Relaxed structures: Si0.03125Ge0.875Sn0.09375/Si on Si0.71875Ge0.28125(110)

Each layer is strained to the substrate's lattice, and an alloy is one quasirandom cell.

Bulk Si0.03125Ge0.875Sn0.09375, strained in its (110) plane (28 Ge, 1 Si and 3 Sn atoms), relaxed in r2SCAN+rVV10:
32
Lattice="7.7683 0 0 0 10.986 0 0 0 8.3011" pbc="T T T"
Sn 0.01 5.545 1.034
Ge 1.901 9.626 1.049
Ge 3.864 0.049 1.056
Si 0.013 0.058 1.067
Ge 1.988 3.976 1.064
Ge 5.776 3.992 1.058
Ge 3.871 5.401 1.164
Ge 5.86 9.702 1.158
Ge 0.023 1.323 3.085
Ge 3.865 1.362 3.119
Ge 1.925 2.73 3.119
Ge 5.846 2.711 3.119
Ge 3.876 6.844 3.115
Ge 1.952 8.302 3.129
Ge 5.811 8.29 3.133
Ge 0.003 6.919 3.206
Ge 3.877 5.415 5.078
Ge 5.809 9.711 5.08
Ge 0.013 0.064 5.164
Ge 3.861 0.075 5.167
Ge 1.925 4.04 5.157
Ge 5.851 4.057 5.167
Ge 0.017 5.496 5.165
Ge 1.949 9.635 5.178
Ge 0.085 6.863 7.144
Ge 1.905 8.365 7.249
Ge 3.886 1.327 7.253
Ge 7.764 1.324 7.294
Ge 1.95 2.738 7.255
Ge 5.817 2.747 7.256
Sn 3.818 6.72 7.279
Sn 5.876 8.398 7.257

A superlattice of the two layers (56 Ge, 66 Si and 6 Sn atoms), relaxed in r2SCAN:
128
Lattice="7.7683 0 0 0 10.986 0 0 0 31.8854" pbc="T T T"
Si 0 0.003 1.026
Ge 3.887 0.018 1.034
Ge 2.023 4.032 1.011
Ge 5.744 4.013 1.04
Ge 3.888 5.53 1.007
Sn 7.763 5.555 1.024
Ge 1.918 9.588 1.039
Ge 5.853 9.584 1.008
Ge 0.012 1.322 3.025
Ge 3.872 1.342 3.096
Ge 1.937 2.739 3.055
Ge 5.831 2.725 3.1
Ge 3.881 6.839 3.064
Ge 1.954 8.293 3.129
Ge 5.814 8.288 3.08
Ge 0.002 6.907 3.21
Ge 3.873 5.4 5.026
Ge 5.818 9.72 5.027
Ge 0.018 0.086 5.128
Ge 1.924 4.015 5.127
Ge 3.861 0.075 5.157
Ge 5.85 4.047 5.159
Ge 0.02 5.483 5.167
Ge 1.945 9.638 5.166
Ge 1.952 2.736 7.241
Sn 3.815 6.716 7.229
Ge 0.083 6.85 7.152
Ge 1.9 8.361 7.235
Sn 5.877 8.398 7.211
Ge 3.888 1.322 7.25
Ge 7.765 1.323 7.271
Ge 5.817 2.745 7.251
Si 0.013 0.054 9.341
Ge 1.9 9.621 9.338
Ge 3.866 0.041 9.355
Ge 1.991 3.975 9.353
Ge 5.773 3.991 9.354
Ge 3.872 5.41 9.432
Sn 0.009 5.545 9.359
Ge 5.862 9.692 9.429
Ge 0.02 1.318 11.36
Ge 3.864 1.339 11.432
Ge 1.928 2.723 11.41
Ge 5.84 2.704 11.413
Ge 3.877 6.849 11.389
Ge 1.951 8.306 11.422
Ge 5.812 8.298 11.422
Ge 0.002 6.922 11.539
Ge 0.013 0.068 13.442
Ge 1.924 4.044 13.443
Ge 3.876 5.424 13.352
Ge 5.819 9.693 13.394
Ge 3.859 0.064 13.501
Ge 5.85 4.062 13.45
Ge 0.017 5.505 13.512
Ge 1.935 9.615 13.488
Ge 7.766 1.347 15.552
Ge 3.885 1.356 15.575
Ge 1.941 2.788 15.565
Ge 5.826 2.793 15.556
Sn 3.809 6.717 15.564
Ge 0.08 6.755 15.594
Ge 1.869 8.34 15.567
Sn 5.903 8.368 15.579
Si 0.015 0.048 17.594
Si 3.864 0.022 17.577
Si 1.925 4.077 17.607
Si 5.849 4.105 17.577
Si 0.019 5.455 17.588
Si 1.926 9.655 17.566
Si 3.874 5.367 17.695
Si 5.835 9.741 17.694
Si 0.009 1.388 19.519
Si 3.875 1.395 19.486
Si 1.932 2.731 19.522
Si 5.837 2.727 19.484
Si 0.001 6.881 19.465
Si 3.883 6.876 19.495
Si 1.942 8.236 19.458
Si 5.827 8.237 19.497
Si 1.943 4.148 21.401
Si 5.825 4.135 21.384
Si 3.887 5.505 21.412
Si 7.765 5.5 21.381
Si 1.947 9.612 21.382
Si 5.822 9.607 21.413
Si 3.886 10.976 21.383
Si 7.766 10.961 21.402
Si 0.001 1.377 23.305
Si 3.884 1.38 23.292
Si 1.942 2.744 23.301
Si 5.827 2.742 23.295
Si 3.885 6.876 23.325
Si 7.767 6.88 23.291
Si 1.944 8.237 23.301
Si 5.824 8.237 23.323
Si 0.001 0 25.225
Si 3.883 0.003 25.21
Si 1.939 4.126 25.212
Si 5.829 4.126 25.209
Si 0 5.488 25.189
Si 3.884 5.484 25.223
Si 1.943 9.622 25.214
Si 5.826 9.625 25.224
Si 0.001 1.386 27.138
Si 3.883 1.4 27.112
Si 1.938 2.751 27.128
Si 5.83 2.75 27.128
Si 0 6.864 27.097
Si 3.884 6.867 27.132
Si 1.941 8.229 27.122
Si 5.827 8.229 27.123
Si 3.883 0 29.002
Si 1.94 4.123 29.048
Si 0 5.484 29.004
Si 3.884 5.479 29.043
Si 1.952 9.636 29.019
Si 5.817 9.64 29.01
Si 0.001 10.98 29.047
Si 5.828 4.123 29.052
Si 7.767 6.973 30.811
Si 3.884 1.355 30.919
Si 1.953 2.694 30.929
Si 5.816 2.695 30.939
Si 3.886 6.891 30.925
Si 1.958 8.255 30.921
Si 5.81 8.257 30.9
Si 0.001 1.359 30.976
